Computed properties of Sc3CuCd3Si2 (P-62m)

Sc3CuCd3Si2 was built from Sc3CuZn3Si2 (P-62m; itself a constructed crystal) by replacing Zn by Cd.

How was it computed?
The geometry is from r2SCAN (VASP, 500 eV cutoff) under symmetry constraints. Values from PBEsol (VASP) and the machine-learned potential SevenNet-l3i5 follow a separate relaxation.

Computing times, on virtual CPUs of a shared Intel Xeon server
Method | k-points | One run
r2SCAN (VASP) | 6×6×8 | not given
PBEsol (VASP) | 6×6×8 | not given
MS2 (GPAW) | 6×6×8 | 9 min on 8 CPUs
SevenNet-l3i5 | n/a | under 1 s on 1 CPU
One run is the wall time to compute the 9-atom cell from scratch, at fixed geometry with those k-points, plus any analysis of its bands, orbitals and charges, which differs between methods.

Optical values are for the mean permittivity over polarisations, from direct transitions, broadened by 0.1 eV or more, and lack excitons, local fields and phonons. They have a k-mesh of their own (8×8×12), which can leave them a few per cent off. Free electrons have Gaussian fillings of 0.2 eV here, and an assumed damping of 0.1 eV. In tests on known metals, the reflectance of orange or red light was typically 5 points off, but up to 30 in coloured ones such as copper and gold. In tests on known crystals, the index and extinction at 193 nm were typically 0.1 off, and at times 0.6. The density of states is a broadened average over interpolated bands, and can be 20% or more from the value at the Fermi level itself.

Where are the atoms?
{"space_group": "P-62m (No. 189)", "abc_angstrom": [6.897, 6.897, 4.073], "angles": [90, 90, 120], "sites": [["Si", "2d", 0.3333, 0.6667, 0.5], ["Sc", "3f", 0, 0.5813, 0], ["Cu", "1a", 0, 0, 0], ["Cd", "3g", 0, 0.2479, 0.5]]}

What is known of its stability?
At 0 K, SevenNet-l3i5 finds no imaginary vibration in a supercell of 18 atoms.

What does the calculation predict?
Property | r2SCAN | PBEsol | SevenNet-l3i5
Formation energy (eV/atom) | −0.471 | −0.484 | −0.451
Volume per atom (Å³) | 18.64 | 18.11 | 19.07
Reflectance at 589 nm (%) | 51.7 | 54.7 | n/a
Refractive index at 589 nm | 3.99 | 3.87 | n/a
Extinction coefficient at 193 nm | 2.27 | 2.28 | n/a
Bulk modulus (GPa) | n/a | n/a | 93
Density of states within 0.4 eV of E_F (states/eV per atom) | 0.37 | 0.40 | n/a

It has no band gap in r2SCAN, and the states at the Fermi level are mainly Sc d.